Relaxed structures: In0.1875Al0.0625Ga0.75As/Al0.375Ga0.625As on GaAs(001)

Each layer is strained to the substrate's lattice, and an alloy is one quasirandom cell.

A superlattice of the two layers (Al10As48Ga33In5), relaxed in r2SCAN:
96
Lattice="7.9917 0 0 0 7.9917 0 0 0 34.4164" pbc="T T T"
In 0.027 0.021 0.746
Ga 3.972 0.019 0.745
Ga 0.029 3.979 0.73
Ga 3.982 3.978 0.698
As 5.982 3.912 2.083
As 5.899 0.101 2.205
As 2.028 3.995 2.178
As 2.094 7.991 2.302
Ga 5.951 2.044 3.646
Ga 2.035 2.033 3.66
Ga 2.048 5.957 3.664
In 5.964 5.965 3.651
As 7.985 2.097 5.013
As 3.996 2.019 5.138
As 0.1 5.897 5.102
As 3.916 5.991 5.222
In 0.009 0.024 6.573
Ga 3.978 0.024 6.598
Al 0.014 3.977 6.568
Ga 3.983 3.986 6.589
As 2.006 3.979 8.003
As 5.985 3.994 7.984
As 2.082 0.009 8.117
As 5.903 0.001 8.096
Ga 2.032 2.032 9.46
Ga 5.953 2.033 9.46
Ga 2.033 5.954 9.461
Ga 5.956 5.957 9.461
As 0.009 2.084 10.797
As 0 5.902 10.819
As 3.979 2.019 10.92
As 3.993 5.974 10.941
In 0.021 0.01 12.329
Ga 3.975 0.016 12.336
Ga 0.021 3.978 12.316
Ga 3.983 3.983 12.364
As 6.009 3.91 13.714
As 5.9 0.095 13.797
As 1.993 3.994 13.799
As 2.089 7.986 13.883
Ga 2.012 2.015 15.258
Ga 5.978 2.025 15.255
Ga 2.018 5.969 15.265
In 5.985 5.974 15.262
As -0.001 1.996 16.667
As 3.994 2.025 16.699
As 0.098 5.995 16.756
As 3.908 5.974 16.787
Al 0.019 0.017 18.122
Ga 3.977 0.02 18.126
Ga 0.019 3.978 18.121
Ga 3.977 3.981 18.168
As 5.996 0.006 19.521
As 6.004 3.989 19.537
As 1.995 0.028 19.562
As 1.987 3.969 19.577
Ga 1.997 5.995 20.949
Ga 5.994 5.994 20.941
Al 1.996 1.995 21.002
Al 5.995 1.994 20.956
As 4.007 1.996 22.384
As 7.98 1.994 22.387
As 3.998 5.995 22.367
As 7.989 5.996 22.37
Ga 3.999 4 23.793
Al 7.988 3.998 23.785
Al 3.998 7.989 23.794
Al 7.988 7.987 23.791
As 1.994 3.996 25.2
As 5.996 3.998 25.205
As 1.995 7.988 25.197
As 5.995 7.987 25.201
Ga 1.996 1.996 26.617
Ga 5.994 1.996 26.617
Ga 1.997 5.993 26.617
Ga 5.994 5.993 26.617
As 3.996 1.988 28.027
As 7.99 1.993 28.039
As 3.997 6.001 28.02
As 7.989 5.995 28.032
Ga 3.999 4.001 29.413
Ga 7.988 4 29.445
Ga 3.998 7.984 29.452
Al 7.988 7.983 29.453
As 2.019 4.001 30.832
As 5.972 3.993 30.849
As 1.995 7.982 30.863
As 5.996 7.99 30.88
Al 2.015 2.009 32.241
Al 5.974 2.009 32.281
Ga 2.016 5.977 32.275
Ga 5.976 5.977 32.284
As 0.02 2.091 33.615
As 3.972 1.987 33.695
As 0.004 5.909 33.66
As 3.992 6.003 33.734
